Relaxed crystal structures

LiGeB (F-43m), relaxed in r2SCAN:
{"group": "F-43m", "cell": {"a": 5.131}, "sites": [["Li", "4a", 0, 0, 0], ["Ge", "4b", 0.5, 0.5, 0.5], ["B", "4c", 0.25, 0.25, 0.25]]}
